Relaxed surfaces of Zr8O2N3 (C2/m)

Miller indices refer to the conventional cell with roughly a = 10.6 Å, b = 6.6 Å, c = 5.7 Å, beta = 90.8°. A slab's termination, or an adsorbate's site, needn't be the most stable one. Unless it was free, the lattice is the bulk crystal's, which may come from another functional.

A (221) slab (12 N, 8 O and 32 Zr atoms), relaxed in RPBE:
52
Lattice="6.2369 0 0 -2.896 12.6704 0 0 0 24.9376" pbc="T T F"
O 1.229 8.211 7.986
N 3.531 2.53 8.559
N 4.256 5.708 8.605
Zr 3.165 7.646 8.56
Zr -2.233 10.992 8.643
Zr 1.618 1.386 8.665
Zr 2.439 4.46 8.663
N -0.285 12.064 8.669
Zr 4.541 0.565 8.963
Zr 5.383 3.703 8.972
Zr -0.04 6.827 8.953
Zr 0.818 10.074 8.96
O 2.959 9.434 9.876
O 1.134 3.197 9.994
Zr 3.258 2.554 11.036
Zr 4.05 5.787 11.004
Zr -1.301 8.942 10.977
Zr -0.471 12.071 11.041
N 4.376 0.567 11.189
N -0.179 6.951 11.213
N 0.658 10.093 11.197
Zr 0.086 1.75 11.441
Zr 2.606 11.269 11.399
Zr 0.946 4.957 11.468
Zr 1.782 8.12 11.493
O 3.034 4.333 12.435
O -1.682 10.765 12.502
Zr -0.43 6.977 13.444
Zr 4.163 0.677 13.496
Zr 4.983 3.829 13.539
Zr 0.406 10.14 13.469
N -0.128 1.86 13.748
N 0.695 5.005 13.741
N 1.532 8.146 13.724
Zr 1.824 3.027 13.896
Zr 3.539 9.311 13.934
Zr -1.906 12.543 13.902
Zr 2.654 6.155 13.961
O 0.219 11.9 14.944
O 4.63 5.663 15.061
Zr -0.293 1.861 15.975
Zr 0.535 5.024 15.977
Zr 1.393 8.271 15.985
Zr 2.206 11.394 15.966
Zr 2.63 1.041 16.273
N 1.637 3.033 16.268
Zr 3.585 4.105 16.295
N 3.334 9.389 16.332
Zr -1.086 10.638 16.274
Zr 4.425 7.451 16.378
N -2.178 12.568 16.378
O 0.124 6.887 16.952

A (221) slab with H added as an adsorbate (1 H, 12 N, 8 O and 32 Zr atoms), relaxed in RPBE with the first 27 atoms held:
53
Lattice="6.2369 0 0 -2.896 12.6704 0 0 0 24.9376" pbc="T T F"
O 1.229 8.211 6.736
N 3.531 2.53 7.309
Zr 3.165 7.646 7.31
Zr 1.618 1.386 7.415
Zr 2.439 4.46 7.413
N 4.256 5.708 7.355
Zr -2.233 10.992 7.393
N -0.285 12.064 7.419
Zr 4.541 0.565 7.713
Zr 5.383 3.703 7.722
Zr -0.04 6.827 7.703
Zr 0.818 10.074 7.71
O 2.959 9.434 8.626
O 1.134 3.197 8.744
Zr -1.301 8.942 9.727
Zr 3.258 2.554 9.786
Zr 4.05 5.787 9.754
Zr -0.471 12.071 9.791
N 4.376 0.567 9.939
N 0.658 10.093 9.947
N -0.179 6.951 9.963
Zr 2.606 11.269 10.149
Zr 0.086 1.75 10.191
Zr 0.946 4.957 10.218
Zr 1.782 8.12 10.243
O 3.034 4.333 11.185
O -1.682 10.765 11.252
Zr 4.168 0.668 12.243
Zr -0.433 6.976 12.193
Zr 0.405 10.139 12.217
Zr 4.986 3.827 12.293
N -0.12 1.859 12.509
N 0.696 5.003 12.499
N 1.53 8.15 12.473
Zr 1.83 3.03 12.657
Zr 2.651 6.163 12.702
Zr 3.538 9.317 12.684
Zr -1.899 12.541 12.651
O 0.212 11.91 13.691
O 4.626 5.684 13.795
Zr -0.294 1.859 14.723
Zr 0.538 5.027 14.734
Zr 1.396 8.279 14.732
Zr 2.2 11.397 14.706
Zr 2.657 1.07 15.039
N 1.62 3.063 15.016
Zr 3.591 4.154 15.05
Zr -1.083 10.641 15.017
Zr 4.422 7.45 15.138
N 3.335 9.395 15.084
N -2.16 12.566 15.1
O 0.121 6.908 15.698
H 4.174 2.311 15.871

A (221) slab with H added as an adsorbate (1 H, 12 N, 8 O and 32 Zr atoms), relaxed in RPBE with the first 27 atoms held:
53
Lattice="6.2369 0 0 -2.896 12.6704 0 0 0 24.9376" pbc="T T F"
O 1.229 8.211 6.736
N 3.531 2.53 7.309
Zr 3.165 7.646 7.31
Zr 1.618 1.386 7.415
Zr 2.439 4.46 7.413
N 4.256 5.708 7.355
Zr -2.233 10.992 7.393
N -0.285 12.064 7.419
Zr 4.541 0.565 7.713
Zr 5.383 3.703 7.722
Zr -0.04 6.827 7.703
Zr 0.818 10.074 7.71
O 2.959 9.434 8.626
O 1.134 3.197 8.744
Zr -1.301 8.942 9.727
Zr 3.258 2.554 9.786
Zr 4.05 5.787 9.754
Zr -0.471 12.071 9.791
N 4.376 0.567 9.939
N 0.658 10.093 9.947
N -0.179 6.951 9.963
Zr 2.606 11.269 10.149
Zr 0.086 1.75 10.191
Zr 0.946 4.957 10.218
Zr 1.782 8.12 10.243
O 3.034 4.333 11.185
O -1.682 10.765 11.252
Zr -0.426 6.972 12.195
Zr 0.405 10.133 12.228
Zr 4.156 0.674 12.26
Zr 4.989 3.832 12.279
N -0.126 1.857 12.492
N 0.702 5.004 12.495
N 1.536 8.147 12.473
Zr 1.833 3.025 12.641
Zr 2.662 6.153 12.709
Zr 3.533 9.317 12.684
Zr -1.915 12.542 12.662
O 0.196 11.889 13.612
O 4.632 5.665 13.821
Zr -0.294 1.87 14.709
Zr 0.535 5.022 14.73
Zr 1.404 8.252 14.734
Zr 2.164 11.41 14.766
N 1.65 3.026 15.004
Zr 3.587 4.089 15.032
Zr 2.618 1.006 15.074
Zr 4.447 7.478 15.105
N 3.328 9.407 15.073
Zr -1.1 10.674 15.065
N -2.227 12.576 15.136
O 0.137 6.881 15.719
H 0.442 11.867 16.083

A (221) slab with Cl added as an adsorbate (1 Cl, 12 N, 8 O and 32 Zr atoms), relaxed in RPBE with the first 27 atoms held:
53
Lattice="6.2369 0 0 -2.896 12.6704 0 0 0 24.9376" pbc="T T F"
O 1.229 8.211 6.736
N 3.531 2.53 7.309
Zr 3.165 7.646 7.31
Zr 1.618 1.386 7.415
Zr 2.439 4.46 7.413
N 4.256 5.708 7.355
Zr -2.233 10.992 7.393
N -0.285 12.064 7.419
Zr 4.541 0.565 7.713
Zr 5.383 3.703 7.722
Zr -0.04 6.827 7.703
Zr 0.818 10.074 7.71
O 2.959 9.434 8.626
O 1.134 3.197 8.744
Zr -1.301 8.942 9.727
Zr 3.258 2.554 9.786
Zr 4.05 5.787 9.754
Zr -0.471 12.071 9.791
N 4.376 0.567 9.939
N 0.658 10.093 9.947
N -0.179 6.951 9.963
Zr 2.606 11.269 10.149
Zr 0.086 1.75 10.191
Zr 0.946 4.957 10.218
Zr 1.782 8.12 10.243
O 3.034 4.333 11.185
O -1.682 10.765 11.252
Zr 4.164 0.677 12.242
Zr -0.438 6.975 12.188
Zr 0.395 10.132 12.223
Zr 4.972 3.832 12.271
N -0.127 1.86 12.492
N 0.705 5.008 12.48
N 1.535 8.145 12.48
Zr 1.817 3.019 12.64
Zr 2.68 6.16 12.718
Zr 3.528 9.317 12.677
Zr -1.903 12.544 12.653
O 0.216 11.906 13.693
O 4.649 5.646 13.824
Zr -0.303 1.864 14.715
Zr 0.538 5.024 14.669
Zr 1.384 8.29 14.727
Zr 2.207 11.408 14.718
Zr 2.63 1.05 15.021
N 1.636 3.037 14.998
Zr -1.081 10.654 15.031
Zr 3.55 4.149 15.132
N 3.327 9.413 15.077
N -2.185 12.583 15.129
Zr 4.412 7.504 15.161
O 0.184 6.855 15.653
Cl 3.707 5.788 17.124

A (221) slab with Cl added as an adsorbate (1 Cl, 12 N, 8 O and 32 Zr atoms), relaxed in RPBE with the first 27 atoms held:
53
Lattice="6.2369 0 0 -2.896 12.6704 0 0 0 24.9376" pbc="T T F"
O 1.229 8.211 6.736
N 3.531 2.53 7.309
Zr 3.165 7.646 7.31
Zr 1.618 1.386 7.415
Zr 2.439 4.46 7.413
N 4.256 5.708 7.355
Zr -2.233 10.992 7.393
N -0.285 12.064 7.419
Zr 4.541 0.565 7.713
Zr 5.383 3.703 7.722
Zr -0.04 6.827 7.703
Zr 0.818 10.074 7.71
O 2.959 9.434 8.626
O 1.134 3.197 8.744
Zr -1.301 8.942 9.727
Zr 3.258 2.554 9.786
Zr 4.05 5.787 9.754
Zr -0.471 12.071 9.791
N 4.376 0.567 9.939
N 0.658 10.093 9.947
N -0.179 6.951 9.963
Zr 2.606 11.269 10.149
Zr 0.086 1.75 10.191
Zr 0.946 4.957 10.218
Zr 1.782 8.12 10.243
O 3.034 4.333 11.185
O -1.682 10.765 11.252
Zr -0.437 6.977 12.191
Zr 0.404 10.139 12.213
Zr 4.165 0.669 12.251
Zr 4.982 3.831 12.297
N -0.115 1.86 12.504
N 0.698 5 12.491
N 1.528 8.15 12.468
Zr 1.843 3.028 12.667
Zr 2.647 6.167 12.697
Zr 3.537 9.317 12.683
Zr -1.897 12.539 12.651
O 0.203 11.911 13.689
O 4.621 5.678 13.779
Zr -0.27 1.861 14.704
Zr 0.543 5.043 14.711
Zr 1.389 8.28 14.726
Zr 2.2 11.382 14.695
N 1.606 3.071 14.997
Zr -1.079 10.621 15.01
Zr 2.633 1.033 15.085
Zr 3.578 4.205 15.09
Zr 4.416 7.438 15.146
N 3.324 9.388 15.087
N -2.162 12.556 15.094
O 0.116 6.908 15.696
Cl 4.248 2.309 16.834

A (100) slab (6 N, 4 O and 16 Zr atoms), relaxed in RPBE:
26
Lattice="5.6652 0 0 0 6.582 0 0 0 25.4052" pbc="T T F"
O 5.537 0 7.77
Zr 3.725 0 8.765
Zr 0.833 1.62 8.753
Zr 3.614 3.291 8.845
Zr 0.833 4.962 8.753
N 5.534 3.291 10
N 2.747 1.689 10.081
N 2.747 4.893 10.081
Zr 1.836 0 11.287
Zr 4.615 1.671 11.348
Zr 1.733 3.291 11.288
Zr 4.615 4.911 11.348
O 5.603 0 12.598
O 5.655 3.291 12.807
Zr 3.859 0 14.118
Zr 0.978 1.62 14.057
Zr 3.756 3.291 14.118
Zr 0.978 4.962 14.057
N 2.846 1.602 15.324
N 2.846 4.98 15.324
N 0.058 0 15.405
Zr 1.978 0 16.56
Zr 1.867 3.291 16.641
Zr 4.759 1.671 16.652
Zr 4.759 4.911 16.652
O 0.055 3.291 17.635

A (100) slab with H added as an adsorbate (1 H, 12 N, 8 O and 32 Zr atoms), relaxed in RPBE with the first 26 atoms held:
53
Lattice="5.6652 6.582 0 -5.6652 6.582 0 0 0 25.4052" pbc="T T F"
O -0.128 6.582 6.52
O 5.537 6.582 6.52
Zr 0.833 1.62 7.503
Zr 0.833 4.962 7.503
Zr -1.94 6.582 7.515
Zr 3.725 6.582 7.515
Zr 0.833 8.202 7.503
Zr 0.833 11.544 7.503
Zr -2.051 3.291 7.595
Zr -2.051 9.873 7.595
N -0.131 3.291 8.75
N -0.131 9.873 8.75
N -2.918 4.893 8.831
N 2.747 4.893 8.831
N -2.918 8.271 8.831
N 2.747 8.271 8.831
Zr 1.733 3.291 10.038
Zr -3.829 6.582 10.037
Zr 1.836 6.582 10.037
Zr 1.733 9.873 10.038
Zr -1.051 1.671 10.098
Zr -1.051 4.911 10.098
Zr -1.051 8.253 10.098
Zr -1.051 11.493 10.098
O -0.063 6.582 11.348
O 5.603 6.582 11.348
O -0.008 3.292 11.557
O -0.008 9.872 11.557
Zr 0.97 1.62 12.799
Zr 0.974 4.96 12.816
Zr 0.974 8.204 12.816
Zr 0.97 11.544 12.799
Zr -1.907 3.299 12.872
Zr -1.805 6.582 12.852
Zr 3.853 6.582 12.868
Zr -1.907 9.865 12.872
N -2.811 4.992 14.078
N 2.845 4.978 14.083
N -2.811 8.172 14.078
N 2.845 8.186 14.083
N -5.629 6.582 14.15
N 0.047 6.582 14.165
Zr -3.707 6.582 15.271
Zr 1.966 6.582 15.304
Zr -0.914 1.665 15.406
Zr 1.884 3.279 15.379
Zr -0.893 4.885 15.435
Zr -0.893 8.279 15.435
Zr 1.884 9.886 15.38
Zr -0.914 11.5 15.406
H -1.815 6.582 16.298
O 0.069 3.285 16.386
O 0.069 9.879 16.386

A (100) slab with H added as an adsorbate (1 H, 12 N, 8 O and 32 Zr atoms), relaxed in RPBE with the first 26 atoms held:
53
Lattice="5.6652 6.582 0 -5.6652 6.582 0 0 0 25.4052" pbc="T T F"
O -0.128 6.582 6.52
O 5.537 6.582 6.52
Zr 0.833 1.62 7.503
Zr 0.833 4.962 7.503
Zr -1.94 6.582 7.515
Zr 3.725 6.582 7.515
Zr 0.833 8.202 7.503
Zr 0.833 11.544 7.503
Zr -2.051 3.291 7.595
Zr -2.051 9.873 7.595
N -0.131 3.291 8.75
N -0.131 9.873 8.75
N -2.918 4.893 8.831
N 2.747 4.893 8.831
N -2.918 8.271 8.831
N 2.747 8.271 8.831
Zr 1.733 3.291 10.038
Zr -3.829 6.582 10.037
Zr 1.836 6.582 10.037
Zr 1.733 9.873 10.038
Zr -1.051 1.671 10.098
Zr -1.051 4.911 10.098
Zr -1.051 8.253 10.098
Zr -1.051 11.493 10.098
O -0.063 6.582 11.348
O 5.603 6.582 11.348
O -0.006 3.284 11.554
O -0.019 9.873 11.555
Zr 0.976 1.616 12.817
Zr 0.977 4.961 12.805
Zr 0.965 8.199 12.806
Zr 0.967 11.545 12.808
Zr -1.906 3.293 12.854
Zr -1.814 6.589 12.856
Zr 3.849 6.594 12.87
Zr -1.915 9.867 12.875
N -2.82 4.98 14.045
N 2.837 4.984 14.072
N -2.835 8.185 14.091
N 2.835 8.191 14.084
N -5.609 6.575 14.167
N 0.049 6.565 14.153
Zr -3.672 6.562 15.332
Zr 1.966 6.576 15.323
Zr -0.906 1.674 15.401
Zr 1.831 3.303 15.401
Zr -0.94 4.945 15.404
Zr -0.896 8.26 15.378
Zr 1.892 9.881 15.357
Zr -0.921 11.49 15.376
O 0.024 3.272 16.393
O 0.045 9.898 16.351
H -2.85 4.916 16.538

A (100) slab with Cl added as an adsorbate (1 Cl, 12 N, 8 O and 32 Zr atoms), relaxed in RPBE with the first 26 atoms held:
53
Lattice="5.6652 6.582 0 -5.6652 6.582 0 0 0 25.4052" pbc="T T F"
O -0.128 6.582 6.52
O 5.537 6.582 6.52
Zr 0.833 1.62 7.503
Zr 0.833 4.962 7.503
Zr -1.94 6.582 7.515
Zr 3.725 6.582 7.515
Zr 0.833 8.202 7.503
Zr 0.833 11.544 7.503
Zr -2.051 3.291 7.595
Zr -2.051 9.873 7.595
N -0.131 3.291 8.75
N -0.131 9.873 8.75
N -2.918 4.893 8.831
N 2.747 4.893 8.831
N -2.918 8.271 8.831
N 2.747 8.271 8.831
Zr 1.733 3.291 10.038
Zr -3.829 6.582 10.037
Zr 1.836 6.582 10.037
Zr 1.733 9.873 10.038
Zr -1.051 1.671 10.098
Zr -1.051 4.911 10.098
Zr -1.051 8.253 10.098
Zr -1.051 11.493 10.098
O -0.063 6.582 11.348
O 5.603 6.582 11.348
O -0.011 3.291 11.556
O -0.01 9.873 11.556
Zr 0.978 1.618 12.812
Zr 0.979 4.96 12.801
Zr 0.979 8.204 12.801
Zr 0.978 11.546 12.812
Zr -1.91 3.299 12.857
Zr -1.805 6.582 12.875
Zr 3.85 6.582 12.859
Zr -1.91 9.865 12.857
N -2.813 4.978 14.073
N 2.856 4.973 14.066
N -2.813 8.186 14.073
N 2.856 8.191 14.066
N -5.618 6.582 14.175
N 0.05 6.582 14.162
Zr -3.682 6.582 15.321
Zr 1.959 6.582 15.284
Zr -0.934 1.658 15.42
Zr 1.885 3.308 15.366
Zr -0.908 4.881 15.412
Zr -0.908 8.283 15.411
Zr 1.885 9.856 15.366
Zr -0.934 11.506 15.42
O 0.092 3.303 16.384
O 0.093 9.861 16.384
Cl -5.378 6.581 17.305

A (100) slab with Cl added as an adsorbate (1 Cl, 12 N, 8 O and 32 Zr atoms), relaxed in RPBE with the first 26 atoms held:
53
Lattice="5.6652 6.582 0 -5.6652 6.582 0 0 0 25.4052" pbc="T T F"
O -0.128 6.582 6.52
O 5.537 6.582 6.52
Zr 0.833 1.62 7.503
Zr 0.833 4.962 7.503
Zr -1.94 6.582 7.515
Zr 3.725 6.582 7.515
Zr 0.833 8.202 7.503
Zr 0.833 11.544 7.503
Zr -2.051 3.291 7.595
Zr -2.051 9.873 7.595
N -0.131 3.291 8.75
N -0.131 9.873 8.75
N -2.918 4.893 8.831
N 2.747 4.893 8.831
N -2.918 8.271 8.831
N 2.747 8.271 8.831
Zr 1.733 3.291 10.038
Zr -3.829 6.582 10.037
Zr 1.836 6.582 10.037
Zr 1.733 9.873 10.038
Zr -1.051 1.671 10.098
Zr -1.051 4.911 10.098
Zr -1.051 8.253 10.098
Zr -1.051 11.493 10.098
O -0.063 6.582 11.348
O 5.603 6.582 11.348
O -0.004 3.276 11.554
O -0.003 9.888 11.554
Zr 0.976 1.622 12.819
Zr 0.97 4.959 12.788
Zr 0.969 8.204 12.788
Zr 0.976 11.542 12.819
Zr -1.904 3.284 12.864
Zr -1.811 6.582 12.855
Zr 3.868 6.582 12.882
Zr -1.904 9.879 12.864
N -2.806 4.971 14.074
N 2.868 4.989 14.117
N 0.038 6.582 14.122
N -2.806 8.193 14.074
N 2.868 8.175 14.117
N -5.633 6.582 14.192
Zr -3.709 6.582 15.289
Zr 1.908 6.583 15.262
Zr 1.912 3.283 15.359
Zr -0.905 4.932 15.411
Zr -0.904 8.233 15.412
Zr 1.912 9.881 15.359
Zr -0.85 1.75 15.47
Zr -0.85 11.414 15.469
O 0.095 3.332 16.404
O 0.095 9.833 16.404
Cl 3.748 6.582 17.209

A (100) slab with N2Zr32O12 beyond the crystal's formula (8 N, 16 O and 48 Zr atoms), relaxed in r2SCAN:
72
Lattice="6.5364 0 0 0 11.2517 0 0 0 30.9127" pbc="T T F"
O 3.29 5.668 7.948
O 6.503 5.664 7.943
O 0.024 0.051 7.984
O 3.239 0.051 7.984
Zr 1.628 4.75 8.779
Zr 4.896 4.717 8.82
Zr 1.631 10.261 8.839
Zr 4.899 10.352 8.779
Zr 0.063 7.444 9.009
Zr 3.194 7.446 9.006
Zr 0.019 1.795 9.067
Zr 3.243 1.792 9.06
N 1.63 8.441 10.245
Zr 3.261 3.773 11.441
Zr 6.531 3.776 11.434
Zr 1.625 0.89 11.539
Zr 4.902 0.899 11.498
Zr 4.902 6.52 11.505
Zr 1.623 6.594 11.532
Zr 0.046 9.385 11.482
Zr 3.205 9.391 11.49
O 3.294 0.022 12.768
O 0.009 5.582 12.845
O 3.251 5.607 12.752
O 6.505 11.249 12.865
Zr 1.657 4.624 14.145
Zr 4.873 4.624 14.14
Zr 1.65 10.257 14.139
Zr 0.001 1.847 14.222
Zr 3.265 1.787 14.215
Zr 3.264 7.41 14.191
Zr 0 7.459 14.202
Zr 4.869 10.251 14.151
N 1.663 2.75 15.457
N 4.879 2.752 15.461
N 3.268 5.56 15.456
N 1.658 8.369 15.452
N 4.873 8.371 15.456
N 3.268 11.186 15.456
Zr 0 3.662 16.711
Zr 3.272 3.711 16.722
Zr 3.271 9.334 16.697
Zr 6.536 9.274 16.691
Zr 1.667 0.87 16.761
Zr 4.887 0.864 16.774
Zr 1.663 6.497 16.773
Zr 4.879 6.497 16.767
O 0.031 11.124 18.047
O 6.527 5.539 18.068
O 3.242 11.099 18.145
O 3.286 5.514 18.161
Zr 3.331 1.73 19.422
Zr 6.491 1.736 19.431
Zr 4.913 4.527 19.381
Zr 1.634 4.601 19.408
Zr 1.634 10.222 19.414
Zr 4.912 10.231 19.374
Zr 0.006 7.345 19.478
Zr 3.276 7.348 19.472
N 4.907 2.68 20.667
Zr 6.517 9.326 21.846
Zr 3.342 3.675 21.906
Zr 6.474 3.677 21.903
Zr 3.293 9.329 21.853
Zr 1.637 0.769 22.133
Zr 4.906 0.86 22.074
Zr 1.64 6.403 22.093
Zr 4.909 6.371 22.134
O 3.297 11.07 22.929
O 6.513 11.07 22.929
O 0.033 5.457 22.969
O 3.246 5.453 22.965

A (100) slab with Zr16O6 beyond the crystal's formula (3 N, 8 O and 24 Zr atoms), relaxed in r2SCAN:
35
Lattice="5.6258 0 0 0 6.5364 0 0 0 30.9127" pbc="T T F"
O 5.529 0 7.972
O 5.529 3.268 7.976
Zr 0.86 1.633 8.811
Zr 0.86 4.903 8.811
Zr 3.775 0 9.061
Zr 3.776 3.268 9.053
Zr 1.841 0 11.442
Zr 1.841 3.268 11.449
Zr 4.726 1.63 11.515
Zr 4.726 4.907 11.515
O 5.612 3.268 12.756
O 0.014 0 12.853
Zr 1.004 1.658 14.141
Zr 1.004 4.879 14.141
Zr 3.788 0 14.222
Zr 3.845 3.268 14.21
N 2.878 1.663 15.456
N 0.065 3.268 15.456
N 2.878 4.874 15.456
Zr 1.968 0 16.691
Zr 1.912 3.268 16.702
Zr 4.753 1.658 16.772
Zr 4.753 4.879 16.772
O 0.117 0 18.06
O 0.144 3.268 18.157
Zr 1.031 1.63 19.398
Zr 1.031 4.907 19.398
Zr 3.916 0 19.471
Zr 3.915 3.268 19.464
Zr 1.981 0 21.852
Zr 1.981 3.268 21.86
Zr 4.896 1.633 22.101
Zr 4.896 4.903 22.101
O 0.228 0 22.941
O 0.228 3.268 22.937

A (100) slab with NZr8O4 beyond the crystal's formula (7 N, 8 O and 24 Zr atoms), relaxed in r2SCAN:
39
Lattice="5.6258 0 0 0 6.5364 0 0 0 30.9127" pbc="T T F"
O 5.582 0 7.956
O 5.581 3.268 7.957
Zr 0.967 1.637 8.761
Zr 0.967 4.9 8.761
Zr 3.811 0 9.045
Zr 3.811 3.268 9.046
N 2.82 1.633 10.22
N 2.82 4.903 10.22
Zr 1.903 0 11.437
Zr 1.888 3.268 11.427
Zr 4.654 1.623 11.556
Zr 4.654 4.914 11.556
O 0.072 0 12.847
O 0.045 3.268 12.761
Zr 0.994 1.663 14.148
Zr 0.994 4.873 14.148
Zr 3.793 0 14.198
Zr 3.832 3.268 14.192
N 2.878 1.653 15.456
N 0.065 3.268 15.456
N 2.878 4.884 15.456
Zr 1.964 0 16.714
Zr 1.925 3.268 16.721
Zr 4.763 1.663 16.765
Zr 4.763 4.873 16.765
O 0.059 0 18.066
O 0.085 3.268 18.152
Zr 1.103 1.623 19.356
Zr 1.103 4.914 19.356
Zr 3.854 0 19.476
Zr 3.869 3.268 19.486
N 2.937 1.633 20.693
N 2.937 4.903 20.693
Zr 1.946 0 21.868
Zr 1.945 3.268 21.867
Zr 4.789 1.637 22.152
Zr 4.789 4.9 22.152
O 0.175 0 22.957
O 0.176 3.268 22.955

A (100) slab with NZr8O6 beyond the crystal's formula (10 N, 12 O and 32 Zr atoms), relaxed in r2SCAN:
54
Lattice="6.5364 0 0 0 11.2517 0 0 0 25.6692" pbc="T T F"
O 0 0.116 7.735
O 3.268 0.06 7.926
O 0 5.699 7.982
O 3.268 5.722 7.98
Zr 1.637 4.705 8.795
Zr 4.899 4.705 8.795
Zr 1.574 10.404 8.772
Zr 4.963 10.404 8.772
Zr 0 1.841 8.959
Zr 3.268 1.832 8.991
Zr 0 7.497 9.048
Zr 3.268 7.491 9.05
N 1.615 2.791 10.231
N 4.921 2.791 10.231
N 1.623 8.502 10.205
N 4.913 8.502 10.205
N 0 0.031 10.274
Zr 0 3.74 11.433
Zr 3.268 3.71 11.431
Zr 0 9.423 11.419
Zr 3.268 9.384 11.437
Zr 1.607 0.938 11.531
Zr 4.93 0.938 11.531
Zr 1.639 6.617 11.544
Zr 4.897 6.617 11.544
O 3.268 5.594 12.727
O 3.268 0.002 12.82
O 0 5.559 12.85
O 0 11.218 12.942
Zr 1.661 4.622 14.138
Zr 4.875 4.622 14.138
Zr 1.629 10.195 14.125
Zr 4.907 10.195 14.125
Zr 3.268 1.821 14.236
Zr 0 1.85 14.238
Zr 0 7.429 14.232
Zr 3.268 7.39 14.25
N 1.653 2.77 15.438
N 4.884 2.77 15.438
N 3.268 5.53 15.395
N 1.645 8.31 15.464
N 4.892 8.31 15.464
Zr 0 9.321 16.62
Zr 3.268 9.316 16.621
Zr 0 3.728 16.678
Zr 3.268 3.72 16.711
Zr 1.631 0.856 16.874
Zr 4.905 0.856 16.874
Zr 1.695 6.409 16.897
Zr 4.842 6.409 16.897
O 0 5.5 17.743
O 0 11.09 17.689
O 3.268 11.113 17.688
O 3.268 5.445 17.935

A (100) slab with N2Zr16O6 beyond the crystal's formula (5 N, 8 O and 24 Zr atoms), relaxed in r2SCAN:
37
Lattice="5.6258 0 0 0 6.5364 0 0 0 30.9127" pbc="T T F"
O 5.624 0.002 7.962
O 5.621 3.254 7.965
Zr 0.995 1.627 8.824
Zr 0.938 4.895 8.769
Zr 3.849 0.065 9.02
Zr 3.848 3.191 9.018
N 2.823 1.628 10.241
Zr 1.879 0.042 11.475
Zr 4.669 1.616 11.548
Zr 1.871 3.204 11.48
Zr 4.736 4.901 11.492
O 0.006 3.271 12.763
O 0.031 6.523 12.855
Zr 0.996 1.652 14.141
Zr 0.995 4.867 14.149
Zr 3.838 3.263 14.196
Zr 3.786 6.535 14.204
N 2.879 1.659 15.449
N 0.065 3.268 15.456
N 2.878 4.878 15.464
Zr 1.97 0.001 16.709
Zr 1.919 3.273 16.717
Zr 4.761 1.669 16.764
Zr 4.761 4.884 16.772
O 0.1 0.013 18.057
O 0.125 3.266 18.15
Zr 1.021 1.635 19.421
Zr 3.885 3.333 19.433
Zr 1.087 4.92 19.364
Zr 3.877 6.495 19.438
N 2.934 4.909 20.672
Zr 1.908 3.345 21.894
Zr 1.907 6.471 21.892
Zr 4.818 1.641 22.143
Zr 4.761 4.91 22.088
O 0.135 3.283 22.948
O 0.133 6.534 22.951

A (100) slab with O2 beyond the crystal's formula (6 N, 6 O and 16 Zr atoms), relaxed in r2SCAN:
28
Lattice="5.6258 0 0 0 6.5364 0 0 0 25.6692" pbc="T T F"
O 5.479 0 7.754
O 5.511 3.268 7.933
Zr 0.813 1.576 8.785
Zr 0.813 4.96 8.785
Zr 3.728 0 8.965
Zr 3.753 3.268 8.978
N 2.759 1.601 10.209
N 2.759 4.935 10.209
N 5.568 0 10.287
Zr 1.815 0 11.42
Zr 1.89 3.268 11.428
Zr 4.65 1.609 11.516
Zr 4.65 4.928 11.516
O 5.615 3.268 12.707
O 0.076 0 12.962
Zr 3.801 0 14.241
Zr 1.042 1.66 14.154
Zr 3.876 3.268 14.25
Zr 1.042 4.877 14.154
N 0.123 3.268 15.382
N 2.932 1.667 15.46
N 2.932 4.87 15.46
Zr 1.938 0 16.691
Zr 1.963 3.268 16.705
Zr 4.878 1.692 16.884
Zr 4.878 4.844 16.884
O 0.18 0 17.736
O 0.213 3.268 17.915
